Relaxed structures: P63/mmc Zr(0001) on Cmcm TiSi2(001)

16 cells of Zr(0001) on 6 of TiSi2(001), with [10-10] along [510]; the film is strained by −0.3% and −1.4% in the plane and +0.6% along its normal. The learned potential PET-MAD placed the film on the substrate, for up to three pairs of terminations. DFT then relaxed up to 6 Å on each side of the interface, with the rest of the substrate held and the rest of the film rigid, and the same atoms of each slab alone.

The interface (Si84Ti42Zr80), relaxed in r2SCAN+rVV10:
206
Lattice="8.806 6.7505 0 -3.5224 13.5011 0 0 0 38.4" pbc="T T F"
Si 0 7.344 7.611
Si 3.523 7.344 7.611
Si 7.045 7.344 7.611
Si -1.761 14.095 7.611
Si 1.762 14.095 7.611
Si 5.284 14.095 7.611
Si 0 3.375 7.762
Si 3.522 3.375 7.762
Ti 1.763 5.375 7.812
Ti 5.285 5.375 7.812
Si -1.762 10.126 7.762
Si 1.761 10.126 7.762
Si 5.283 10.126 7.762
Ti 0.002 12.126 7.812
Ti 3.524 12.126 7.812
Ti 7.047 12.126 7.812
Si 3.522 16.876 7.762
Ti 5.285 18.876 7.812
Ti 0.001 1.374 9.495
Si 1.765 3.388 9.47
Si 0.001 5.963 9.529
Si 3.523 5.963 9.529
Si 7.046 5.963 9.529
Ti -1.76 8.125 9.495
Ti 1.762 8.125 9.495
Ti 5.285 8.125 9.495
Si 0.004 10.138 9.47
Si 3.526 10.138 9.47
Si 7.048 10.138 9.47
Si -1.76 12.714 9.529
Si 1.762 12.714 9.529
Si 5.284 12.714 9.529
Ti 0.001 14.876 9.495
Ti 3.523 14.876 9.495
Si 1.765 16.889 9.47
Si 5.287 16.889 9.47
Si 0 3.367 11.285
Si 3.522 3.367 11.285
Ti 1.762 5.349 11.311
Ti 5.284 5.349 11.311
Si -0.001 7.563 11.282
Si 3.522 7.563 11.282
Si 7.044 7.563 11.282
Si -1.761 10.118 11.285
Si 1.761 10.118 11.285
Si 5.283 10.118 11.285
Ti 0 12.1 11.311
Ti 3.523 12.1 11.311
Ti 7.045 12.1 11.311
Si -1.762 14.314 11.282
Si 1.761 14.314 11.282
Si 5.283 14.314 11.282
Si 3.522 16.868 11.285
Ti 5.284 18.851 11.311
Ti 0 1.392 13.043
Si 1.761 3.379 13.043
Si 0 5.962 13.043
Si 3.522 5.962 13.043
Si 7.045 5.962 13.043
Ti -1.761 8.143 13.043
Ti 1.761 8.143 13.043
Ti 5.284 8.143 13.043
Si 0 10.13 13.043
Si 3.522 10.13 13.043
Si 7.045 10.13 13.043
Si -1.761 12.713 13.043
Si 1.761 12.713 13.043
Si 5.284 12.713 13.043
Ti 0 14.893 13.043
Ti 3.522 14.893 13.043
Si 1.761 16.88 13.043
Si 5.284 16.88 13.043
Ti 1.761 5.373 14.83
Ti 5.276 5.372 14.818
Si 0.005 7.557 14.83
Si 3.521 7.559 14.832
Si 7.048 7.568 14.815
Si -1.766 10.114 14.839
Si 1.774 10.107 14.837
Si 5.303 10.118 14.842
Ti 0.001 12.105 14.794
Ti 3.527 12.113 14.797
Ti 7.056 12.12 14.817
Si -1.76 14.315 14.807
Si 1.757 14.325 14.799
Si 5.279 14.325 14.804
Si 3.511 16.873 14.842
Ti 5.28 18.867 14.8
Si 0.004 3.369 14.857
Si 3.508 3.369 14.852
Si -1.754 12.729 16.545
Si 1.762 12.743 16.529
Si 5.284 12.756 16.545
Ti 0.02 1.369 16.605
Si 0.012 6.028 16.621
Si 3.523 6.025 16.613
Si 7.05 6.004 16.564
Ti -1.793 8.139 16.605
Ti 5.298 8.136 16.626
Si 0.006 10.105 16.631
Ti -0.003 14.867 16.592
Ti 3.495 14.89 16.586
Si 1.758 3.365 16.71
Ti 1.76 8.134 16.67
Si 3.548 10.123 16.654
Si 7.063 10.12 16.714
Si 1.749 16.867 16.665
Si 5.266 16.87 16.652
Ti 0.039 12.117 18.195
Ti 3.525 12.177 18.189
Ti 5.28 18.892 18.238
Ti 1.801 5.399 18.318
Ti 5.296 5.397 18.259
Ti 7.026 12.23 18.25
Si -1.712 10.152 18.392
Si 1.845 10.231 18.401
Si 3.496 3.284 18.471
Si -0.017 3.409 18.535
Si 7.104 7.507 18.45
Si 5.304 10.263 18.462
Si -1.688 14.113 18.481
Si 1.755 14.112 18.468
Si 5.185 14.158 18.467
Si 3.47 16.862 18.45
Si -0.066 7.442 18.561
Si 3.599 7.456 18.569
Zr 0.127 0.812 20.493
Zr -2.183 8.411 20.456
Zr 0.031 14.615 20.485
Zr 3.373 14.902 20.46
Zr 0.664 9.182 20.62
Zr 3.731 9.543 20.636
Zr -1.466 11.737 20.627
Zr 1.849 12.074 20.599
Zr 5.174 12.303 20.618
Zr 5.752 7.045 20.685
Zr 7.008 9.883 20.739
Zr 1.616 3.516 20.758
Zr 4.752 4.015 20.761
Zr -0.331 5.871 20.754
Zr 4.282 18.024 20.776
Zr 2.74 6.489 20.884
Zr 1.509 15.574 23.105
Zr 4.668 16.017 23.105
Zr 1.825 1.644 23.172
Zr 0.929 7.286 23.223
Zr 7.4 8.021 23.227
Zr -1.038 9.787 23.184
Zr 2.176 10.173 23.24
Zr 0.213 12.696 23.205
Zr 3.412 13.106 23.185
Zr 6.602 13.517 23.178
Zr -0.196 4.197 23.273
Zr 2.981 4.615 23.319
Zr 6.131 5.106 23.293
Zr 4.2 7.677 23.27
Zr 5.377 10.563 23.253
Zr -2.982 12.335 23.264
Zr 0.278 0.619 25.813
Zr 1.489 3.572 25.813
Zr 4.681 3.994 25.813
Zr -0.493 6.104 25.813
Zr 2.699 6.526 25.813
Zr 5.892 6.948 25.813
Zr 0.718 9.057 25.813
Zr 3.91 9.479 25.813
Zr 7.102 9.901 25.813
Zr -1.263 11.589 25.813
Zr 1.929 12.011 25.813
Zr 5.121 12.433 25.813
Zr -0.052 14.542 25.813
Zr 3.14 14.964 25.813
Zr 6.332 15.386 25.813
Zr 4.351 17.917 25.813
Zr 1.761 1.734 28.428
Zr -0.221 4.266 28.428
Zr 2.971 4.688 28.428
Zr 6.164 5.11 28.428
Zr 0.99 7.219 28.428
Zr 4.182 7.641 28.428
Zr 7.374 8.063 28.428
Zr -0.991 9.751 28.428
Zr 2.201 10.172 28.428
Zr 5.393 10.594 28.428
Zr -2.973 12.282 28.428
Zr 0.22 12.704 28.428
Zr 3.412 13.126 28.428
Zr 6.604 13.548 28.428
Zr 1.43 15.657 28.428
Zr 4.623 16.079 28.428
Zr 0.266 0.616 30.867
Zr 1.477 3.569 30.867
Zr 4.669 3.991 30.867
Zr -0.504 6.101 30.867
Zr 2.688 6.523 30.867
Zr 5.88 6.945 30.867
Zr 0.707 9.054 30.867
Zr 3.899 9.476 30.867
Zr 7.091 9.898 30.867
Zr -1.275 11.586 30.867
Zr 1.918 12.008 30.867
Zr 5.11 12.429 30.867
Zr -0.064 14.539 30.867
Zr 3.128 14.961 30.867
Zr 6.321 15.383 30.867
Zr 4.339 17.914 30.867

The strained slab of P63/mmc Zr(0001) alone (Zr80), relaxed in r2SCAN+rVV10:
80
Lattice="8.806 6.7505 0 -3.5224 13.5011 0 0 0 24" pbc="T T F"
Zr 0.267 0.592 6.94
Zr 1.477 3.547 6.943
Zr 4.669 3.968 6.943
Zr -0.503 6.079 6.94
Zr 2.688 6.5 6.941
Zr 5.881 6.922 6.94
Zr 0.707 9.03 6.941
Zr 3.901 9.453 6.939
Zr 7.09 9.875 6.941
Zr -1.274 11.563 6.943
Zr 1.918 11.985 6.942
Zr 5.11 12.406 6.944
Zr -0.062 14.516 6.939
Zr 3.128 14.938 6.941
Zr 6.321 15.36 6.941
Zr 4.34 17.892 6.941
Zr 1.761 1.703 9.361
Zr -0.222 4.235 9.361
Zr 2.972 4.657 9.366
Zr 6.164 5.078 9.364
Zr 0.991 7.187 9.362
Zr 4.183 7.61 9.361
Zr 7.375 8.032 9.362
Zr -0.99 9.719 9.364
Zr 2.201 10.141 9.361
Zr 5.392 10.563 9.363
Zr -2.972 12.251 9.363
Zr 0.22 12.673 9.363
Zr 3.412 13.095 9.365
Zr 6.604 13.517 9.365
Zr 1.43 15.627 9.362
Zr 4.623 16.049 9.359
Zr 0.271 0.593 12.002
Zr 1.482 3.546 12.002
Zr 4.674 3.968 12.002
Zr -0.499 6.078 12.002
Zr 2.693 6.5 12.002
Zr 5.885 6.922 12.002
Zr 0.712 9.031 12.002
Zr 3.904 9.453 12.002
Zr 7.096 9.875 12.002
Zr -1.27 11.562 12.002
Zr 1.922 11.985 12.002
Zr 5.115 12.406 12.002
Zr -0.059 14.516 12.002
Zr 3.133 14.938 12.002
Zr 6.325 15.36 12.002
Zr 4.344 17.891 12.002
Zr 1.754 1.708 14.617
Zr -0.227 4.24 14.617
Zr 2.965 4.661 14.617
Zr 6.157 5.083 14.617
Zr 0.984 7.193 14.617
Zr 4.176 7.615 14.617
Zr 7.368 8.037 14.617
Zr -0.998 9.724 14.617
Zr 2.194 10.146 14.617
Zr 5.387 10.568 14.617
Zr -2.979 12.256 14.617
Zr 0.213 12.678 14.617
Zr 3.405 13.1 14.617
Zr 6.597 13.522 14.617
Zr 1.424 15.631 14.617
Zr 4.616 16.053 14.617
Zr 0.26 0.59 17.056
Zr 1.471 3.543 17.056
Zr 4.663 3.965 17.056
Zr -0.511 6.075 17.056
Zr 2.682 6.496 17.056
Zr 5.874 6.918 17.056
Zr 0.7 9.028 17.056
Zr 3.892 9.45 17.056
Zr 7.085 9.872 17.056
Zr -1.281 11.559 17.056
Zr 1.911 11.981 17.056
Zr 5.103 12.403 17.056
Zr -0.07 14.513 17.056
Zr 3.122 14.935 17.056
Zr 6.314 15.357 17.056
Zr 4.333 17.888 17.056
